Relaxed structures from a DFT study of AlMe2(OiPr) adsorbed on a free monolayer of MoS2

They can include metastable forms and reference structures, such as a clean host or a free molecule. Learned potentials proposed many of the starting structures, and made any amorphous part.

A slab (AlC5H13Mo16OS32), relaxed in r2SCAN+rVV10 with the first atom held:
68
Lattice="12.6927 0 0 -6.3464 10.9922 0 0 0 27" pbc="T T F"
S 1.587 0.916 5
S 4.758 0.916 4.979
S 7.938 0.914 4.978
S 11.111 0.918 4.986
S 0.002 3.66 4.985
S 3.174 3.659 4.985
S 6.348 3.665 4.977
S 9.521 3.662 4.98
S -1.585 6.413 4.981
S 1.587 6.409 4.983
S 4.758 6.409 4.978
S 7.937 6.411 4.978
S -3.175 9.161 4.985
S 0 9.16 4.982
S 3.175 9.159 4.981
S 6.349 9.161 4.98
Mo 3.181 1.833 6.547
Mo 6.35 1.832 6.529
Mo 9.521 1.831 6.538
Mo -1.587 4.581 6.535
Mo 1.589 4.578 6.54
Mo 4.762 4.578 6.535
Mo 7.935 4.579 6.534
Mo -3.172 7.328 6.537
Mo 0.001 7.327 6.537
Mo 3.175 7.327 6.536
Mo 6.347 7.324 6.531
Mo -4.76 10.069 6.545
Mo -1.585 10.077 6.537
Mo 1.588 10.076 6.536
Mo 4.761 10.075 6.537
Mo -0.003 1.834 6.55
S 1.591 0.911 8.104
S 4.774 0.92 8.085
S 7.932 0.916 8.091
S 11.102 0.913 8.1
S -0.005 3.673 8.091
S 3.18 3.667 8.098
S 6.349 3.661 8.09
S 9.52 3.665 8.092
S -1.586 6.412 8.093
S 1.588 6.412 8.094
S 4.762 6.41 8.09
S 7.932 6.41 8.091
S 6.34 9.148 8.085
S -3.17 9.157 8.099
S 0.002 9.161 8.092
S 3.174 9.159 8.092
H -1.652 10.227 10.266
H 1.662 3.444 10.743
H 5.996 1.286 10.805
O 3.456 0.726 10.925
Al 1.756 0.855 10.914
H -5.348 9.351 10.85
H 5.944 10.423 10.913
H 0.035 2.784 10.963
C 1.086 2.658 11.235
C -1.865 10.792 11.189
C -5.721 10.29 11.264
C 5.738 0.559 11.578
H 0.236 10.871 11.713
H -3.152 9.222 11.946
H 1.157 2.846 12.313
C -2.275 9.79 12.258
H -5.776 10.156 12.351
H 5.573 1.103 12.511
H -1.465 9.086 12.459
H -2.513 10.313 13.189

A slab (AlC5H13Mo16OS32), relaxed in r2SCAN+rVV10 with the first atom held:
68
Lattice="12.6927 0 0 -6.3464 10.9922 0 0 0 27" pbc="T T F"
S 1.587 0.916 5
S 4.757 0.918 4.985
S 7.936 0.916 4.983
S 11.109 0.919 4.986
S 0 3.66 4.977
S 3.174 3.657 4.983
S 6.346 3.663 4.979
S 9.519 3.661 4.979
S -1.587 6.415 4.978
S 1.586 6.413 4.978
S 4.758 6.409 4.977
S 7.935 6.411 4.977
S -3.176 9.162 4.985
S -0.001 9.162 4.982
S 3.173 9.162 4.98
S 6.349 9.162 4.98
Mo -0.005 1.837 6.547
Mo 3.178 1.835 6.55
Mo 6.349 1.832 6.536
Mo 9.521 1.832 6.54
Mo -1.587 4.582 6.53
Mo 1.587 4.581 6.531
Mo 4.759 4.579 6.535
Mo 7.933 4.58 6.533
Mo -3.173 7.328 6.536
Mo 0 7.328 6.535
Mo 3.173 7.328 6.534
Mo 6.346 7.325 6.53
Mo -4.761 10.069 6.546
Mo -1.587 10.076 6.539
Mo 1.587 10.077 6.538
Mo 4.76 10.075 6.535
S 1.583 0.915 8.105
S 4.771 0.915 8.092
S 7.934 0.916 8.094
S 11.104 0.912 8.099
S 0 3.678 8.082
S 3.171 3.673 8.096
S 6.347 3.665 8.092
S 9.52 3.669 8.091
S -1.586 6.41 8.09
S 1.586 6.411 8.09
S 4.76 6.411 8.088
S 7.931 6.411 8.09
S 6.34 9.147 8.085
S -3.17 9.156 8.099
S 0.001 9.159 8.093
S 3.174 9.158 8.092
H -1.427 2.804 10.255
H 3.723 2.216 10.722
H -0.285 4.934 10.832
Al 1.423 1.031 10.924
O 0.471 2.445 10.931
H -5.094 9.445 10.91
H 5.972 10.13 10.864
H 3.949 0.483 10.997
C 3.321 1.343 11.242
C -0.842 2.881 11.187
C -5.717 10.27 11.27
C -0.8 4.345 11.593
H -1.808 4.745 11.722
H 11.102 0.981 11.91
C 11.162 2.021 12.235
H 3.45 1.533 12.315
H 10.147 2.379 12.422
H -5.796 10.15 12.358
H -0.254 4.456 12.533
H -0.975 2.06 13.176

A slab (AlC5H13Mo16OS32), relaxed in r2SCAN+rVV10 with the first atom held:
68
Lattice="12.6927 0 0 -6.3464 10.9922 0 0 0 27" pbc="T T F"
S 1.587 0.916 5
S 4.767 0.914 4.998
S 7.942 0.916 5.005
S 11.112 0.913 5.026
S 0.007 3.655 5.005
S 3.177 3.663 4.998
S 6.35 3.66 4.997
S 9.526 3.657 5
S -1.579 6.408 4.998
S 1.592 6.407 5
S 4.765 6.411 4.999
S 7.937 6.412 4.995
S -3.168 9.159 4.997
S 0.008 9.158 4.999
S 3.183 9.16 5.005
S 6.347 9.161 5.005
Mo 7.936 4.58 6.549
Mo 0.013 1.833 6.572
Mo 3.179 1.829 6.551
Mo 6.351 1.83 6.556
Mo 9.518 1.834 6.569
Mo -1.579 4.577 6.554
Mo 1.591 4.577 6.558
Mo 4.766 4.578 6.553
Mo -3.168 7.325 6.551
Mo 0.006 7.325 6.555
Mo 3.178 7.324 6.555
Mo 6.352 7.326 6.555
Mo -4.753 10.075 6.554
Mo -1.58 10.074 6.553
Mo 1.592 10.074 6.557
Mo 4.766 10.066 6.572
S 1.602 0.913 8.106
S 4.763 0.913 8.111
S 7.931 0.912 8.118
S 11.111 0.915 8.127
S 0.007 3.667 8.123
S 3.181 3.662 8.11
S 6.352 3.664 8.11
S 9.519 3.676 8.104
S -1.582 6.41 8.109
S 1.591 6.409 8.112
S 4.766 6.408 8.111
S 7.939 6.409 8.108
S 3.17 9.148 8.112
S -3.165 9.155 8.107
S 0.004 9.157 8.111
S 6.361 9.153 8.118
H 2.786 1.819 10.545
H -4.345 10.389 10.531
H 4.8 9.332 10.72
H 8.965 2.331 10.757
Al 11.174 0.95 10.851
O 0.153 1.338 10.885
H 10.354 3.411 10.948
H 3.197 9.954 11.122
C 9.954 2.43 11.212
C 4.268 10.114 11.268
C 2.368 1.946 11.547
H 2.028 2.978 11.647
C -4.71 10.53 11.551
H -5.548 9.848 11.71
C 1.21 0.984 11.756
H -3.908 10.258 12.241
H 3.163 1.765 12.273
H 9.794 2.435 12.298
H 4.469 9.939 12.333
H 0.865 1.095 12.798

A slab (AlC5H13Mo16OS32), relaxed in r2SCAN+rVV10 with the first atom held:
68
Lattice="12.6927 0 0 -6.3464 10.9922 0 0 0 27" pbc="T T F"
S 1.587 0.916 5
S 4.758 0.918 4.985
S 7.932 0.916 4.978
S 11.111 0.919 4.978
S 0 3.661 4.986
S 3.175 3.662 4.979
S 6.35 3.663 4.977
S 9.524 3.667 4.979
S -1.584 6.41 4.983
S 1.587 6.413 4.98
S 4.763 6.417 4.976
S 7.935 6.414 4.979
S -3.175 9.162 4.985
S -0.001 9.161 4.982
S 3.173 9.162 4.978
S 6.354 9.164 4.983
Mo -0.005 1.835 6.548
Mo 3.18 1.837 6.545
Mo 6.348 1.833 6.536
Mo 9.52 1.833 6.531
Mo -1.584 4.58 6.541
Mo 1.589 4.581 6.534
Mo 4.764 4.583 6.529
Mo 7.935 4.582 6.533
Mo -3.171 7.327 6.536
Mo 0.002 7.328 6.538
Mo 3.175 7.329 6.534
Mo 6.348 7.33 6.535
Mo -1.585 10.077 6.538
Mo 1.588 10.077 6.535
Mo 4.761 10.077 6.532
Mo -4.758 10.072 6.55
S 1.588 0.921 8.104
S 4.766 0.917 8.098
S 7.936 0.917 8.09
S 11.096 0.91 8.084
S 0.006 3.67 8.099
S 3.183 3.677 8.084
S 6.348 3.667 8.089
S 9.517 3.663 8.091
S -1.585 6.412 8.095
S 1.59 6.413 8.092
S 4.762 6.413 8.088
S 7.934 6.412 8.092
S -3.165 9.153 8.092
S 0.003 9.161 8.093
S 3.175 9.162 8.09
S 6.339 9.158 8.096
H 11.167 2.617 10.239
H -4.834 9.414 10.719
H 9.877 0.588 10.861
Al 1.423 1.007 10.925
O -0.276 1.152 10.931
H 3.591 2.407 10.893
H 2.205 3.499 10.877
H -3.213 10.063 11
C 11.395 2.086 11.179
C -4.271 10.19 11.243
C 2.574 2.55 11.269
C 10.143 1.339 11.608
H 9.301 2.024 11.731
H -0.006 3.685 11.86
C -0.877 3.127 12.205
H -4.377 9.982 12.314
H 2.657 2.667 12.357
H -1.686 3.836 12.39
H 10.32 0.826 12.556
H -0.625 2.64 13.151

The free adsorbate (AlC5H13O), relaxed in r2SCAN+rVV10:
20
AlC5H13O
Al -1.281 0.636 -0.254
C -2.085 2.382 0.016
H -2.418 2.817 -0.931
H -1.39 3.087 0.475
H -2.974 2.325 0.651
C -2.252 -0.94 -0.863
H -3.056 -0.687 -1.558
H -2.726 -1.448 -0.017
H -1.61 -1.678 -1.35
C 1.402 -1.216 1.396
C 1.289 -0.567 0.026
C 2.629 -0.047 -0.465
O 0.377 0.514 0.088
H 2.109 -2.048 1.38
H 0.432 -1.598 1.721
H 1.744 -0.481 2.127
H 0.922 -1.322 -0.687
H 2.521 0.422 -1.443
H 3.012 0.701 0.232
H 3.357 -0.856 -0.545
